Relaxed point defects in Ir5Si3 (Pbam)

Each is one defect in a periodic cell, named by the atoms that it adds and removes. Nearby atoms may have rearranged, and its site needn't be the most stable one. Unless it was free, the lattice is the bulk crystal's, which may come from another functional.

One interstitial H atom (HIr40Si24), relaxed in r2SCAN with the lattice free:
65
Lattice="-5.2256 -0.0172 -7.7244 5.2239 0.0002 -7.7233 5.207 -10.9383 -0.0113" pbc="T T T"
Si 4.548 -9.87 -13.522
Si 2.207 -7.275 -13.527
Ir 4.365 -6.474 -13.463
Ir 0.845 -4.277 -13.515
Si 3.156 -3.943 -13.517
Si 0.486 -1.856 -13.516
Ir 3.56 -8.665 -11.676
Si 7.81 -10.939 -11.6
Ir 6.125 -7.703 -11.6
Si 0.018 -5.468 -11.575
Ir -0.937 -3.199 -11.628
Ir 1.689 -2.286 -11.559
Ir 5.234 -10.942 -11.477
Ir 2.582 -5.407 -11.527
Ir 1.828 -9.724 -9.704
Ir 6.998 -9.723 -9.654
Si 4.765 -9.152 -9.684
Si 2.198 -7.229 -9.714
Ir 4.412 -6.646 -9.658
Ir 0.784 -4.222 -9.669
Ir 3.433 -1.222 -9.671
Si 3.065 -3.755 -9.65
Si 0.452 -1.729 -9.613
Ir -1.806 -1.234 -9.648
Ir 0.963 -7.687 -7.766
Ir -2.619 -5.409 -7.762
Ir 2.587 -5.402 -7.797
Si 2.582 -0.023 -7.758
Si 2.592 -10.945 -7.733
Ir 3.528 -8.689 -7.72
Ir 8.751 -8.711 -7.741
Ir 6.143 -7.695 -7.71
Si 0.03 -5.425 -7.734
Si 5.249 -5.446 -7.737
Ir -0.904 -3.168 -7.713
Ir 4.306 -3.182 -7.691
Ir -3.53 -2.291 -7.741
Ir 1.729 -2.269 -7.697
Ir -0.007 -0.037 -7.703
H -0.522 -7.91 -6.699
Ir 1.702 -9.749 -5.805
Ir 7.012 -9.75 -5.82
Si 4.772 -9.221 -5.798
Si 2.165 -7.323 -5.795
Ir 4.342 -6.59 -5.803
Ir 0.855 -4.186 -5.793
Si 3.197 -4.129 -5.8
Si 0.429 -1.676 -5.801
Ir -1.841 -1.225 -5.787
Ir 3.523 -1.131 -5.802
Ir 5.202 -10.937 -3.891
Si 7.813 -10.934 -3.866
Ir 3.504 -8.679 -3.883
Ir 6.126 -7.7 -3.898
Ir -0.906 -3.176 -3.87
Ir 1.716 -2.245 -3.904
Si 0.058 -5.419 -3.828
Ir 2.587 -5.42 -3.8
Si 4.805 -9.183 -1.963
Si 0.465 -1.726 -1.969
Si 2.17 -7.239 -1.938
Ir 4.398 -6.654 -1.929
Ir 0.812 -4.206 -1.915
Si 3.089 -3.759 -1.934
Ir 5.258 -10.92 -0.14
